Relaxed structures: Im-3m Ta(110) on Pm-3m ThRh3(110)

6 cells of Ta(110) on 2 of ThRh3(110), with [1-1-1] along [1-10]; the film is strained by +1.5% and +1.5% in the plane and −1.7% along its normal. The learned potential PET-MAD placed the film on the substrate, for up to three pairs of terminations. DFT then relaxed up to 6 Å on each side of the interface, with the rest of the substrate held and the rest of the film rigid, and the same atoms of each slab alone.

The interface (Rh24Ta30Th8), relaxed in r2SCAN+rVV10:
62
Lattice="0 5.791 0 -8.1897 0 0 0 0 34.56" pbc="T T F"
Th -8.188 0 6.793
Th -4.093 0 6.793
Rh -4.095 2.888 6.852
Rh 0 2.888 6.852
Rh -6.143 1.409 8.108
Rh -2.049 1.409 8.108
Rh -6.142 4.369 8.105
Rh -2.047 4.369 8.105
Rh -4.097 0 9.595
Rh -0.002 0 9.595
Th -4.099 2.895 9.599
Th -0.004 2.895 9.599
Rh -6.144 1.446 11.061
Rh -2.049 1.446 11.061
Rh -6.143 4.338 11.062
Rh -2.048 4.338 11.062
Rh -0.002 2.892 12.416
Rh -4.096 2.893 12.463
Th -4.096 5.789 12.523
Th -0.002 5.788 12.514
Rh -2.068 1.435 13.947
Rh -6.126 4.351 13.947
Rh -6.123 1.431 13.962
Rh -2.071 4.355 13.962
Th -0.003 2.895 15.222
Th -4.098 2.894 15.363
Rh -0.003 5.79 15.547
Rh -4.098 5.79 15.632
Rh -2.01 1.222 16.745
Rh -6.186 4.57 16.745
Rh -6.273 1.576 16.757
Rh -1.925 4.215 16.757
Ta -0.009 1.442 18.58
Ta -0.006 4.354 18.579
Ta -5.439 0.31 18.738
Ta -2.692 2.576 18.742
Ta -5.513 3.217 18.742
Ta -2.767 5.483 18.735
Ta -1.343 0.52 20.974
Ta -4.097 1.449 20.965
Ta -6.864 2.378 20.982
Ta -1.343 3.417 20.982
Ta -4.108 4.346 20.965
Ta -6.864 5.275 20.975
Ta -5.468 0.484 23.247
Ta -0.008 1.45 23.247
Ta -2.738 2.415 23.247
Ta -5.468 3.38 23.247
Ta -0.008 4.345 23.247
Ta -2.738 5.31 23.247
Ta -1.374 0.484 25.581
Ta -4.104 1.45 25.581
Ta -6.834 2.415 25.581
Ta -1.374 3.38 25.581
Ta -4.104 4.345 25.581
Ta -6.834 5.31 25.581
Ta -5.47 0.481 27.744
Ta -0.01 1.447 27.744
Ta -2.74 2.412 27.744
Ta -5.47 3.377 27.744
Ta -0.01 4.342 27.744
Ta -2.74 5.307 27.744

The strained slab of Im-3m Ta(110) alone (Ta30), relaxed in r2SCAN+rVV10:
30
Lattice="0 5.791 0 -8.1897 0 0 0 0 22.4" pbc="T T F"
Ta -5.473 0.485 6.72
Ta -0.013 1.45 6.72
Ta -2.744 2.415 6.72
Ta -5.473 3.38 6.719
Ta -0.013 4.345 6.72
Ta -2.743 5.31 6.72
Ta -1.378 0.484 8.907
Ta -4.108 1.45 8.907
Ta -6.838 2.415 8.907
Ta -1.378 3.38 8.907
Ta -4.108 4.345 8.907
Ta -6.838 5.31 8.907
Ta -5.473 0.484 11.201
Ta -0.013 1.45 11.201
Ta -2.743 2.415 11.201
Ta -5.473 3.38 11.201
Ta -0.013 4.345 11.201
Ta -2.743 5.31 11.201
Ta -1.379 0.485 13.535
Ta -4.108 1.45 13.535
Ta -6.838 2.415 13.535
Ta -1.379 3.38 13.535
Ta -4.108 4.345 13.535
Ta -6.838 5.311 13.535
Ta -5.474 0.482 15.698
Ta -0.014 1.447 15.698
Ta -2.744 2.412 15.698
Ta -5.474 3.377 15.698
Ta -0.014 4.342 15.698
Ta -2.744 5.308 15.698

The interface (Rh24Ta30Th8), relaxed in r2SCAN+rVV10:
62
Lattice="0 5.791 0 -8.1897 0 0 0 0 35.84" pbc="T T F"
Rh -6.143 1.17 7.105
Rh -2.048 1.17 7.105
Th -8.186 3.034 8.004
Th -4.091 3.034 8.004
Rh -4.097 0.074 8.24
Rh -0.002 0.074 8.24
Rh -6.143 4.336 9.517
Rh -2.048 4.336 9.517
Rh -6.143 1.533 9.668
Rh -2.048 1.533 9.668
Rh -4.097 2.902 10.994
Rh -0.002 2.902 10.994
Th -8.188 5.781 11.043
Th -4.093 5.781 11.043
Rh -6.142 1.448 12.453
Rh -2.047 1.448 12.453
Rh -6.142 4.343 12.453
Rh -2.047 4.343 12.453
Rh -4.063 0.026 13.866
Rh -0.027 0.02 13.87
Th -4.124 2.935 13.942
Th -8.159 2.924 13.966
Rh -6.146 1.336 15.24
Rh -6.116 4.367 15.315
Rh -2.043 1.527 15.375
Rh -2.074 4.361 15.379
Th -3.98 0.27 16.733
Th -0.159 5.714 16.716
Rh -3.499 3.215 17.5
Rh -0.829 2.799 17.556
Rh -6.292 1.854 17.806
Rh -6.097 4.505 17.95
Ta -2.099 1.641 19.531
Ta -2.164 4.549 19.534
Ta -7.566 0.712 19.745
Ta -4.824 2.663 19.725
Ta -7.672 3.59 19.719
Ta -4.801 5.595 19.825
Ta -3.442 0.758 21.945
Ta -0.792 2.602 21.936
Ta -3.459 3.642 21.93
Ta -0.787 5.491 21.906
Ta -6.216 1.678 21.958
Ta -6.229 4.568 21.973
Ta -7.582 0.711 24.226
Ta -2.123 1.676 24.226
Ta -4.853 2.642 24.226
Ta -7.582 3.607 24.226
Ta -2.123 4.572 24.226
Ta -4.853 5.537 24.226
Ta -3.488 0.711 26.56
Ta -6.218 1.677 26.56
Ta -0.758 2.642 26.56
Ta -3.488 3.607 26.56
Ta -6.218 4.572 26.56
Ta -0.758 5.537 26.56
Ta -7.584 0.708 28.723
Ta -2.124 1.673 28.723
Ta -4.854 2.639 28.723
Ta -7.584 3.604 28.723
Ta -2.124 4.569 28.723
Ta -4.854 5.534 28.723
